Relaxed structures from a DFT study of an adlayer of acac on Al/Sc-terminated Al3Sc(111)

They can include metastable forms and reference structures, such as a clean host or a free molecule. Learned potentials proposed many of the starting structures, and made any amorphous part.

A slab (Al84C35H49O14Sc28), relaxed in rev-vdW-DF2 with the first 56 atoms held:
210
Lattice="15.3199 0 0 -7.66 13.2674 0 0 0 27.5" pbc="T T F"
Sc 0 0 6
Al 7.66 0 6
Al 2.736 0.948 6
Al 10.396 0.948 6
Sc 5.471 1.895 6
Al 13.131 1.895 6
Al 0.547 2.843 6
Al 8.207 2.843 6
Al 3.283 3.791 6
Sc 10.943 3.791 6
Al -1.641 4.738 6
Al 6.019 4.738 6
Sc 1.094 5.686 6
Al 8.754 5.686 6
Al -3.83 6.634 6
Al 3.83 6.634 6
Al -1.094 7.581 6
Sc 6.566 7.581 6
Al 1.641 8.529 6
Al 9.301 8.529 6
Sc -3.283 9.477 6
Al 4.377 9.477 6
Al -0.547 10.424 6
Al 7.113 10.424 6
Al -5.471 11.372 6
Sc 2.189 11.372 6
Al -2.736 12.32 6
Al 4.924 12.32 6
Al 6.019 0.316 8.364
Al 13.678 0.316 8.364
Al 1.094 1.264 8.364
Sc 8.754 1.264 8.364
Al 3.83 2.211 8.364
Al 11.49 2.211 8.364
Sc -1.094 3.159 8.364
Al 6.566 3.159 8.364
Al 1.641 4.107 8.364
Al 9.301 4.107 8.364
Sc 4.377 5.054 8.364
Al 12.037 5.054 8.364
Al -0.547 6.002 8.364
Al 7.113 6.002 8.364
Al 2.189 6.95 8.364
Sc 9.848 6.95 8.364
Al -2.736 7.897 8.364
Al 4.924 7.897 8.364
Sc 0 8.845 8.364
Al 7.66 8.845 8.364
Al -4.924 9.793 8.364
Al 2.736 9.793 8.364
Al -2.189 10.74 8.364
Sc 5.471 10.74 8.364
Al 0.547 11.688 8.364
Al 8.207 11.688 8.364
Sc -4.377 12.636 8.364
Al 3.283 12.636 8.364
Sc 11.992 0.591 10.743
Al 9.822 2.52 10.711
Sc 2.177 2.555 10.698
Al 4.938 3.441 10.737
Al 10.407 5.376 10.702
Al 5.496 6.366 10.741
Sc 3.244 8.219 10.719
Al 6.051 9.12 10.715
Al -1.634 9.186 10.74
Sc 8.783 10.158 10.712
Al -3.811 11.049 10.711
Al 6.594 12.01 10.734
Al 1.632 12.934 10.722
Al 4.377 0.643 10.831
Al -0.581 1.524 10.77
Al 7.13 1.602 10.779
Al 12.631 3.433 10.761
Al 0.018 4.43 10.76
Sc 7.649 4.459 10.773
Sc -2.203 6.326 10.823
Al 0.575 7.199 10.76
Al -4.397 8.212 10.778
Al 1.047 10.078 10.835
Al 3.866 11.042 10.794
Sc -1.118 12.042 10.751
Al -6.003 12.97 10.842
Al 2.784 5.367 10.928
Al 8.209 7.291 10.862
Al 4.545 9.384 12.927
Al 7.852 0.026 13.026
Al 2.749 0.985 13.037
Al 0.367 2.754 13.013
Sc 10.973 3.8 13.01
Al 5.833 4.78 13.016
Al -0.929 7.72 13.013
Al 7.024 10.364 12.996
Al 13.056 1.852 13.098
Al 8.306 2.864 13.059
Al -1.591 4.627 13.104
Al 3.969 6.705 13.114
Al 9.319 8.594 13.058
Al -0.64 10.477 13.14
Al 5.016 12.257 13.092
Al 3.33 3.681 13.179
Al 8.879 5.663 13.168
Al 1.691 8.481 13.231
Sc -3.253 9.413 13.152
Al -5.353 11.331 13.215
Sc 2.23 11.37 13.186
Al 11.41 6.63 13.279
Al -2.81 12.254 13.281
Sc 5.573 1.877 13.41
Sc 1.039 5.612 13.472
Sc -7.631 13.22 13.478
Al 10.308 1.092 13.616
Sc 6.709 7.558 13.713
O 12.199 5.077 14.394
O 2.639 7.15 14.489
O 1.898 9.789 14.603
O 3.767 12.141 14.592
O 2.16 4.141 14.66
O -3.328 7.818 14.708
O -6.531 11.771 14.7
O 5.391 0.161 14.753
O 7.844 6.03 14.754
O 5.908 2.808 15.275
O 0.239 6.053 15.343
O 14.881 0.606 15.402
O 10.013 1.152 15.447
O 6.55 8.241 15.658
H 6.036 11.229 15.733
C 12.255 5.027 15.768
C 2.941 7.343 15.83
H -4.939 10.067 15.815
H 1.994 1.617 15.877
H 3.6 2.333 15.927
C 1.995 3.751 15.935
H 9.985 4.698 15.86
H 4.892 6.473 15.936
C 1.832 9.579 15.94
H 4.789 10.003 15.878
C 4.066 12.021 15.898
H -1.853 3.284 15.999
H 8.516 3.716 15.966
C 8.184 5.839 16.03
C -3.111 7.516 15.994
H -2.136 11.172 15.969
C -6.478 11.526 16.008
C 5.488 0.029 16.069
H 11.737 2.943 16.07
H 8.797 9.395 16.131
C 5.077 11.006 16.243
C 2.582 2.44 16.324
C 8.994 4.634 16.346
H 3.598 5.339 16.331
C 12.5 3.686 16.361
C 3.908 6.391 16.433
C -5.857 10.234 16.402
H -0.035 10.482 16.406
C 5.942 2.436 16.506
C 0.574 5.713 16.54
C -3.079 6.204 16.482
C 2.436 8.455 16.495
H -1.722 9.04 16.471
H 1.319 11.613 16.483
C 15.156 0.259 16.613
C 10.286 0.664 16.617
H -3.628 11.858 16.641
C -2.528 11.964 16.625
C 1.028 10.571 16.702
C 1.285 4.524 16.833
C 6.945 7.84 16.825
H -3.396 9.48 16.839
C 3.485 12.846 16.847
C 5.808 1.09 16.904
C -2.684 8.646 16.857
C -7.051 12.39 16.931
C 7.743 6.701 17.023
H 6.387 4.443 17.149
H 5.246 10.98 17.325
H 2.589 2.312 17.416
H 9.154 4.548 17.43
H -0.089 7.579 17.354
H 12.536 3.751 17.459
H 4.045 6.614 17.501
H -5.644 10.188 17.479
H 13.484 1.138 17.618
H 8.534 1.402 17.588
H -0.386 2.157 17.579
C 5.989 3.508 17.559
H -2.985 6.106 17.564
H 2.537 8.449 17.584
H -2.148 11.831 17.647
C 14.584 1.119 17.704
C 0.066 6.545 17.686
C 9.621 1.356 17.772
H 1.106 10.402 17.786
H 9.976 2.396 17.855
H 4.962 3.715 17.911
H 1.321 4.208 17.879
H -2.537 8.328 17.897
H 3.706 12.607 17.889
H 5.842 0.875 17.973
H 8.028 6.456 18.047
C 6.52 8.647 18.021
H 5.422 8.738 18.047
H 6.925 9.67 17.956
H -6.934 12.133 17.986
H -0.897 6.152 18.051
H 6.58 3.2 18.435
H 0.776 6.533 18.526
H 9.807 0.84 18.723
H 14.863 0.761 18.704
H 6.864 8.19 18.957

A slab (Al84C35H49O14Sc28), relaxed in rev-vdW-DF2 with the first 56 atoms held:
210
Lattice="15.3199 0 0 -7.66 13.2674 0 0 0 27.5" pbc="T T F"
Sc 0 0 6
Al 7.66 0 6
Al 2.736 0.948 6
Al 10.396 0.948 6
Sc 5.471 1.895 6
Al 13.131 1.895 6
Al 0.547 2.843 6
Al 8.207 2.843 6
Al 3.283 3.791 6
Sc 10.943 3.791 6
Al -1.641 4.738 6
Al 6.019 4.738 6
Sc 1.094 5.686 6
Al 8.754 5.686 6
Al -3.83 6.634 6
Al 3.83 6.634 6
Al -1.094 7.581 6
Sc 6.566 7.581 6
Al 1.641 8.529 6
Al 9.301 8.529 6
Sc -3.283 9.477 6
Al 4.377 9.477 6
Al -0.547 10.424 6
Al 7.113 10.424 6
Al -5.471 11.372 6
Sc 2.189 11.372 6
Al -2.736 12.32 6
Al 4.924 12.32 6
Al 6.019 0.316 8.364
Al 13.678 0.316 8.364
Al 1.094 1.264 8.364
Sc 8.754 1.264 8.364
Al 3.83 2.211 8.364
Al 11.49 2.211 8.364
Sc -1.094 3.159 8.364
Al 6.566 3.159 8.364
Al 1.641 4.107 8.364
Al 9.301 4.107 8.364
Sc 4.377 5.054 8.364
Al 12.037 5.054 8.364
Al -0.547 6.002 8.364
Al 7.113 6.002 8.364
Al 2.189 6.95 8.364
Sc 9.848 6.95 8.364
Al -2.736 7.897 8.364
Al 4.924 7.897 8.364
Sc 0 8.845 8.364
Al 7.66 8.845 8.364
Al -4.924 9.793 8.364
Al 2.736 9.793 8.364
Al -2.189 10.74 8.364
Sc 5.471 10.74 8.364
Al 0.547 11.688 8.364
Al 8.207 11.688 8.364
Sc -4.377 12.636 8.364
Al 3.283 12.636 8.364
Al -0.546 1.556 10.748
Al 7.096 1.639 10.721
Sc 2.201 2.549 10.685
Al 9.843 2.532 10.707
Al 12.632 3.448 10.723
Al 4.937 3.454 10.732
Al 0.026 4.447 10.749
Al 10.4 5.389 10.72
Al 5.484 6.379 10.734
Sc 3.245 8.219 10.738
Al -1.615 9.158 10.737
Sc 8.778 10.149 10.716
Al -3.803 11.054 10.718
Al 4.403 0.643 10.803
Sc 12.042 0.597 10.761
Sc 7.646 4.457 10.754
Sc -2.227 6.33 10.817
Al 0.565 7.229 10.789
Al 8.187 7.298 10.849
Al -4.397 8.22 10.773
Al 5.999 9.133 10.788
Al 1.078 10.119 10.772
Al 3.812 11.029 10.799
Sc -1.099 12.026 10.758
Al 6.598 12.009 10.781
Al -5.985 12.956 10.823
Al 1.648 13 10.802
Al 2.749 5.391 10.941
Al 7.697 0.125 12.974
Al 2.812 0.96 12.993
Al 0.453 2.802 12.952
Al 8.335 2.829 13.034
Sc 11.012 3.839 13.036
Al -1.527 4.641 13.028
Al 5.827 4.806 12.981
Al -0.929 7.614 13.043
Al -0.584 10.354 13.04
Al 7.017 10.367 13
Al 13.13 1.964 13.088
Al 8.807 5.669 13.111
Al 3.91 6.711 13.129
Al 9.326 8.575 13.063
Sc -3.228 9.404 13.138
Al 4.33 9.514 13.109
Al 3.326 3.695 13.166
Al -5.319 11.334 13.209
Sc 2.141 11.458 13.233
Al 4.995 12.268 13.178
Al 10.496 1.048 13.267
Al 11.394 6.65 13.342
Al -2.736 12.251 13.258
Sc 0.096 -0.001 13.389
Sc 5.546 1.938 13.425
Sc 1.086 5.615 13.593
Sc 6.648 7.6 13.638
Al 1.519 8.647 13.832
O 0.737 12.612 14.472
O 11.64 5.163 14.623
O 5.557 0.172 14.706
O 2.179 4.024 14.704
O 7.771 6.044 14.701
O 2.714 7.045 14.69
O -6.54 11.805 14.66
O -3.305 7.88 14.753
O 4.91 12.61 14.984
C 2.004 13.194 14.953
O -0.326 0.763 15.27
O 5.781 2.847 15.328
O 0.317 5.903 15.527
H 8.747 1.802 15.611
H 9.588 4.366 15.568
O 6.52 8.282 15.612
O 1.015 9.067 15.581
C 2.704 12.053 15.617
H 5.053 6.172 15.675
C 4.055 11.897 15.712
H 2.012 1.411 15.795
H 3.627 2.107 15.802
C 2.032 3.536 15.942
C 11.95 5.164 15.917
H -4.8 10.362 15.94
C 5.789 0 16.003
C 9.352 0.978 16.016
H 13.07 3.368 16.018
C 8.103 5.846 15.977
C 3.124 7.04 15.992
C -3.073 7.626 16.04
H -0.922 11.36 16.043
C -6.522 11.601 15.974
H 9.018 9.471 16.104
H 5.314 10.218 16.079
H -2.687 11.325 16.082
C 2.63 2.208 16.246
H 8.092 3.728 16.214
H 3.838 5.032 16.242
H 11.352 3.136 16.339
C 8.794 4.572 16.304
H 2.074 11.443 16.269
H 10.292 1.384 16.42
C 4.185 6.072 16.352
H -1.624 9.138 16.356
C -5.786 10.393 16.433
C 15.042 0.315 16.474
C 5.888 2.426 16.543
C 12.192 3.827 16.517
C -1.807 11.862 16.469
C -3.146 6.352 16.594
C 4.686 10.925 16.646
C 0.546 5.395 16.681
C 1.564 8.84 16.74
H 8.79 0.503 16.842
C 6.978 7.914 16.764
C -2.547 8.761 16.837
C 8.114 12.435 16.846
C 5.938 1.061 16.88
C 1.287 4.212 16.89
C 2.598 7.912 16.929
H -3.259 9.597 16.88
C 7.743 6.751 16.961
H 13.201 1.06 17.239
H 3.941 10.365 17.226
H 2.678 2.032 17.331
H 6.219 4.421 17.303
H 9.21 4.587 17.32
H 5.354 11.473 17.331
H 4.518 6.227 17.387
C 14.271 1.087 17.505
H -0.736 2.144 17.485
H -5.665 10.373 17.524
H 12.384 3.894 17.597
H -0.552 6.994 17.584
H -1.781 11.792 17.564
C 5.87 3.443 17.653
H -2.913 6.272 17.654
H 0.852 10.658 17.66
H 6.961 9.807 17.79
H 6.084 0.807 17.931
H 1.29 3.796 17.901
C -0.046 6.075 17.889
H 3.003 7.821 17.939
H -2.322 8.456 17.868
C 1.005 9.598 17.911
H 8.141 12.171 17.904
H 4.834 3.57 18.015
H 8.059 6.519 17.979
C 6.649 8.765 17.961
H 5.56 8.785 18.127
H 0.015 9.197 18.19
H -0.769 5.413 18.395
H 14.403 0.684 18.518
H 6.48 3.115 18.508
H 0.744 6.316 18.617
H 1.66 9.527 18.79
H 7.139 8.387 18.867

A slab (Al84C40H56O16Sc28), relaxed in rev-vdW-DF2 with the first 56 atoms held:
224
Lattice="15.3199 0 0 -7.66 13.2674 0 0 0 27.5" pbc="T T F"
Sc 0 0 6
Al 7.66 0 6
Al 2.736 0.948 6
Al 10.396 0.948 6
Sc 5.471 1.895 6
Al 13.131 1.895 6
Al 0.547 2.843 6
Al 8.207 2.843 6
Al 3.283 3.791 6
Sc 10.943 3.791 6
Al -1.641 4.738 6
Al 6.019 4.738 6
Sc 1.094 5.686 6
Al 8.754 5.686 6
Al -3.83 6.634 6
Al 3.83 6.634 6
Al -1.094 7.581 6
Sc 6.566 7.581 6
Al 1.641 8.529 6
Al 9.301 8.529 6
Sc -3.283 9.477 6
Al 4.377 9.477 6
Al -0.547 10.424 6
Al 7.113 10.424 6
Al -5.471 11.372 6
Sc 2.189 11.372 6
Al -2.736 12.32 6
Al 4.924 12.32 6
Al 6.019 0.316 8.364
Al 13.678 0.316 8.364
Al 1.094 1.264 8.364
Sc 8.754 1.264 8.364
Al 3.83 2.211 8.364
Al 11.49 2.211 8.364
Sc -1.094 3.159 8.364
Al 6.566 3.159 8.364
Al 1.641 4.107 8.364
Al 9.301 4.107 8.364
Sc 4.377 5.054 8.364
Al 12.037 5.054 8.364
Al -0.547 6.002 8.364
Al 7.113 6.002 8.364
Al 2.189 6.95 8.364
Sc 9.848 6.95 8.364
Al -2.736 7.897 8.364
Al 4.924 7.897 8.364
Sc 0 8.845 8.364
Al 7.66 8.845 8.364
Al -4.924 9.793 8.364
Al 2.736 9.793 8.364
Al -2.189 10.74 8.364
Sc 5.471 10.74 8.364
Al 0.547 11.688 8.364
Al 8.207 11.688 8.364
Sc -4.377 12.636 8.364
Al 3.283 12.636 8.364
Sc 11.992 0.611 10.724
Sc 2.199 2.501 10.716
Al 4.921 3.469 10.748
Sc 7.665 4.463 10.72
Al 10.442 5.352 10.746
Al 5.499 6.335 10.719
Al -4.374 8.223 10.719
Sc 3.277 8.207 10.708
Al 6.045 9.109 10.712
Al -1.673 9.156 10.697
Sc 8.757 10.126 10.682
Al -3.829 11.103 10.711
Sc -1.108 12.013 10.739
Al 4.373 0.677 10.777
Al -0.524 1.53 10.762
Al 7.071 1.626 10.792
Al 9.845 2.541 10.794
Al 12.608 3.46 10.795
Al 0.054 4.413 10.777
Al 2.731 5.386 10.821
Al 8.228 7.266 10.819
Al 1.088 10.125 10.829
Al 3.819 11.049 10.796
Al 6.587 11.995 10.762
Al 1.612 12.926 10.812
Al -6.061 12.956 10.761
Sc -2.192 6.312 10.873
Al 0.532 7.218 10.896
Al 13.222 1.801 12.938
Al 4.517 9.439 12.932
Al 8.261 2.87 13.024
Al 3.292 3.854 12.968
Al 5.881 4.748 12.988
Al 9.386 8.582 12.978
Al -5.459 11.43 12.991
Al 4.974 12.229 13.012
Al -2.802 12.358 12.974
Al 7.629 0.173 13.111
Al 0.513 2.776 13.113
Al -1.571 4.549 13.077
Al 8.927 5.635 13.107
Al 3.937 6.624 13.053
Al 1.676 8.542 13.067
Sc -3.289 9.569 13.067
Al 7.076 10.337 13.086
Al -0.54 10.383 13.091
Al 2.688 0.868 13.219
Al 10.342 0.983 13.176
Al -1.124 7.722 13.202
Sc 11.025 3.72 13.294
Sc 2.155 11.33 13.309
Sc 5.445 1.998 13.497
Sc 6.667 7.536 13.479
Al -3.91 6.789 13.56
Sc 7.601 13.204 13.552
Sc 1.067 5.634 13.663
O 2.795 6.731 14.541
O -2.669 11.053 14.457
O 0.253 11.341 14.494
O 8.159 11.301 14.531
O 3.696 12.345 14.455
O 12.553 4.663 14.604
O 7.885 6.161 14.63
O 2.103 9.403 14.679
O 3.735 1.556 14.756
O 10.927 1.889 14.825
O -0.295 7.029 14.763
C -0.239 12.639 15.029
O 6.241 2.532 15.402
O -4.048 7.029 15.405
O 14.78 0.357 15.529
O 6.21 8.125 15.46
H 1.808 13.142 15.475
O 1.109 4.861 15.609
H 8.487 8.864 15.57
H -0.621 3.434 15.75
H 9.952 4.958 15.742
H -5.296 9.681 15.655
H 5.701 10.961 15.744
C -2.519 11.712 15.651
H 5.023 5.789 15.835
C 3.181 6.876 15.841
C 8.327 10.975 15.837
C 4.072 12.341 15.769
C 8.476 0.036 15.891
H 8.294 1.122 15.91
H 8.573 3.865 15.913
C -2.434 4.554 15.911
C 8.078 5.936 15.923
H -2.192 8.513 15.927
H -0.727 9.481 15.903
C -1.448 12.501 15.856
C 3.503 1.707 16.048
H 13.263 2.449 15.978
C 2.178 9.154 16.007
C 11.128 1.495 16.097
H 1.4 2.054 16.104
C -0.393 7.365 16.057
C 9.007 9.688 16.091
H 4.154 10.205 16.068
H 1.883 0.356 16.202
H 3.6 4.809 16.156
H -4.586 11.769 16.223
C -1.589 3.404 16.282
C 8.991 4.823 16.264
C 4.738 11.122 16.262
C 4.05 5.795 16.364
C -1.182 8.589 16.365
C 11.553 0.224 16.502
C 2.15 1.368 16.532
C 2.79 8.006 16.524
C 5.773 2.55 16.601
C -3.682 6.613 16.587
C 6.556 7.756 16.645
H 2.265 11.188 16.709
C -3.603 11.518 16.653
C 7.296 13.075 16.689
C 0.908 5.379 16.781
C -2.891 5.482 16.829
H 0.666 10.474 16.805
H -1.449 13.062 16.795
C 4.468 2.162 16.932
H 11.07 3.488 16.925
C 7.439 6.687 16.894
C 1.734 10.24 16.922
C 7.907 11.817 16.851
H 0.822 12.93 16.934
C 0.178 6.561 17.022
H -3.654 10.468 16.984
C 10.787 2.461 17.179
H 9.07 9.471 17.165
H 9.173 4.77 17.345
H 4.937 11.203 17.34
H 9.699 2.454 17.367
H -1.408 3.389 17.365
H 4.238 5.907 17.442
H -1.26 8.75 17.45
H -3.429 12.154 17.532
H 11.733 0.12 17.573
H 2.107 1.409 17.628
H 6.805 4.125 17.62
H 2.943 7.997 17.606
H -3.916 8.475 17.641
H 7.652 2.563 17.653
C 6.661 3.037 17.712
C -4.195 7.415 17.746
H 4.96 8.727 17.699
H 13.581 1.032 17.798
H 2.372 4.138 17.76
H 10.022 7.381 17.762
C 6.035 8.54 17.816
C 14.575 0.589 17.918
H -2.61 5.298 17.868
H 7.658 6.438 17.934
H 6.531 9.524 17.853
H 8.078 11.467 17.872
H 4.171 2.23 17.979
C 1.384 4.574 17.963
H 1.927 9.962 17.968
H -0.045 1.426 18.08
H 11.282 2.185 18.121
H 0.695 3.732 18.147
H 0.074 6.886 18.059
H 6.222 2.827 18.696
H -3.812 7.039 18.704
H 6.22 8.019 18.766
H 6.928 13.222 18.816
H 1.43 5.181 18.878

A slab (Al84C40H56O16Sc28), relaxed in rev-vdW-DF2 with the first 56 atoms held:
224
Lattice="15.3199 0 0 -7.66 13.2674 0 0 0 27.5" pbc="T T F"
Sc 0 0 6
Al 7.66 0 6
Al 2.736 0.948 6
Al 10.396 0.948 6
Sc 5.471 1.895 6
Al 13.131 1.895 6
Al 0.547 2.843 6
Al 8.207 2.843 6
Al 3.283 3.791 6
Sc 10.943 3.791 6
Al -1.641 4.738 6
Al 6.019 4.738 6
Sc 1.094 5.686 6
Al 8.754 5.686 6
Al -3.83 6.634 6
Al 3.83 6.634 6
Al -1.094 7.581 6
Sc 6.566 7.581 6
Al 1.641 8.529 6
Al 9.301 8.529 6
Sc -3.283 9.477 6
Al 4.377 9.477 6
Al -0.547 10.424 6
Al 7.113 10.424 6
Al -5.471 11.372 6
Sc 2.189 11.372 6
Al -2.736 12.32 6
Al 4.924 12.32 6
Al 6.019 0.316 8.364
Al 13.678 0.316 8.364
Al 1.094 1.264 8.364
Sc 8.754 1.264 8.364
Al 3.83 2.211 8.364
Al 11.49 2.211 8.364
Sc -1.094 3.159 8.364
Al 6.566 3.159 8.364
Al 1.641 4.107 8.364
Al 9.301 4.107 8.364
Sc 4.377 5.054 8.364
Al 12.037 5.054 8.364
Al -0.547 6.002 8.364
Al 7.113 6.002 8.364
Al 2.189 6.95 8.364
Sc 9.848 6.95 8.364
Al -2.736 7.897 8.364
Al 4.924 7.897 8.364
Sc 0 8.845 8.364
Al 7.66 8.845 8.364
Al -4.924 9.793 8.364
Al 2.736 9.793 8.364
Al -2.189 10.74 8.364
Sc 5.471 10.74 8.364
Al 0.547 11.688 8.364
Al 8.207 11.688 8.364
Sc -4.377 12.636 8.364
Al 3.283 12.636 8.364
Sc 12.019 0.593 10.714
Al 7.068 1.615 10.736
Sc 2.19 2.524 10.747
Al 9.868 2.583 10.741
Al 4.94 3.449 10.691
Al 2.674 5.389 10.718
Al 8.234 7.296 10.671
Al -4.343 8.229 10.718
Sc 3.294 8.19 10.694
Al 6.038 9.147 10.692
Al -1.634 9.16 10.746
Al -3.831 11.076 10.695
Al 1.61 12.95 10.743
Al 4.358 0.668 10.76
Al -0.555 1.554 10.808
Al 12.555 3.466 10.826
Al 0.011 4.39 10.763
Sc 7.689 4.49 10.769
Sc -2.16 6.315 10.843
Al 5.425 6.276 10.787
Al 0.542 7.203 10.8
Al 1.086 10.075 10.813
Sc 8.736 10.109 10.812
Al 3.841 11.045 10.759
Sc -1.095 11.982 10.795
Al 6.599 12.012 10.771
Al -6.038 12.935 10.823
Al 10.457 5.384 10.878
Al 10.291 1.023 12.928
Al 3.361 3.961 12.886
Al 4.401 9.483 12.897
Al -2.855 12.437 12.943
Al 8.192 2.775 12.95
Al 6.045 4.739 13.04
Al 1.643 8.456 13.036
Al 9.448 8.492 13.006
Al 7.639 0.157 13.12
Al 13.13 1.824 13.055
Al 0.475 2.792 13.11
Al -1.661 4.525 13.077
Al 8.923 5.834 13.1
Sc 6.648 7.576 13.052
Sc -3.226 9.568 13.081
Al -5.386 11.418 13.149
Sc 2.192 11.421 13.122
Al 5.029 12.247 13.129
Al 2.683 0.967 13.229
Al 3.712 6.653 13.235
Al -1.062 7.658 13.213
Sc 5.443 2.006 13.391
Al -0.527 10.322 13.354
Al 6.968 10.366 13.43
Sc 0.993 5.607 13.529
Sc 7.652 13.257 13.475
Sc 10.873 3.704 13.554
Al -3.749 6.817 13.702
O 2.836 9.564 14.27
O 6.191 5.991 14.388
O 0.591 11.203 14.55
O 8.414 11.368 14.503
O 3.697 12.156 14.493
O -2.781 4.984 14.612
O -2.04 10.457 14.63
O 3.813 1.622 14.716
O 9.393 4.961 14.72
O -0.381 6.768 14.804
O 6.751 8.949 14.762
C 4.927 6.447 15.019
C 0.121 12.534 14.99
O 6.354 2.5 15.278
H 4.153 4.41 15.343
O 14.996 0.517 15.447
O 1.465 4.889 15.436
H 9.731 0.158 15.46
O 10.873 2.73 15.456
O 11.151 7.176 15.484
C 2.823 9.609 15.643
H -5.124 9.706 15.604
C -2.112 11.459 15.566
H -0.637 3.745 15.713
C -1.168 12.42 15.683
C 3.857 11.848 15.795
H 13.277 2.715 15.888
C -2.488 4.797 15.932
C 4.441 5.309 15.906
H 2.563 7.502 15.934
C 5.175 7.585 15.936
C 5.989 8.66 15.866
C 8.612 11.146 15.857
H -4.223 11.591 15.921
C 1.101 13.217 15.928
C 3.68 1.639 16.03
C 9.157 5.081 16.023
H 8.532 7.114 15.968
H -2.16 8.286 16.02
H 1.11 8.478 15.995
H 8.638 9.009 15.972
H 1.576 1.853 16.138
C -0.44 7.001 16.112
H 2.177 0.196 16.186
H 12.237 0.535 16.195
H 8.335 0.927 16.193
C -1.599 3.662 16.248
H 7.228 5.964 16.175
C 9.281 9.869 16.201
C 2.169 8.467 16.285
C 3.314 10.686 16.333
H -0.668 9.127 16.39
H -1.371 13.182 16.438
C 2.374 1.215 16.546
C 5.97 2.448 16.506
H 3.573 5.641 16.483
C 8.263 6.174 16.474
C -3.287 11.414 16.478
C 10.479 3.067 16.64
H 5.24 5.034 16.617
C -1.22 8.188 16.576
H 5.69 12.503 16.649
C 4.614 12.788 16.615
C 7.505 13.263 16.625
C 1.149 5.177 16.659
C -3.85 6.73 16.677
H 6.103 10.588 16.828
C 8.149 12.017 16.813
C 4.695 2.011 16.89
C 9.681 4.179 16.927
C -3.012 5.629 16.892
H 4.652 7.5 16.892
H 1.255 12.628 16.852
C 0.263 6.204 17.008
H -3.37 10.425 16.955
C 6.161 9.525 17.077
H -1.411 3.605 17.328
H 9.541 9.854 17.267
H -3.2 12.181 17.259
H 2.676 3.864 17.437
H 2.226 8.516 17.381
H 3.325 10.599 17.422
H 7.898 2.443 17.461
H 7.045 3.979 17.542
H 2.35 1.219 17.643
C 6.905 2.889 17.592
H 8.306 6.301 17.564
H 7.139 9.356 17.555
H 10.426 1.194 17.701
H -1.418 8.119 17.654
H 4.27 12.779 17.661
C 14.816 0.819 17.838
H 13.789 1.203 17.776
C 10.864 2.198 17.808
C 1.746 4.341 17.763
H 9.918 7.695 17.824
H 5.384 9.289 17.814
H 8.32 11.706 17.847
H 0.151 1.701 17.921
H 11.954 2.071 17.859
H -2.76 5.387 17.926
C -4.317 7.528 17.857
H -3.845 8.526 17.864
H 4.462 1.987 17.955
H 9.452 4.368 17.975
H 1.04 3.544 18.054
H 0.121 6.415 18.07
H 6.512 2.631 18.584
H 1.938 4.947 18.661
H 14.913 0.23 18.761
H 10.517 2.632 18.755
H 11.255 7.023 18.798
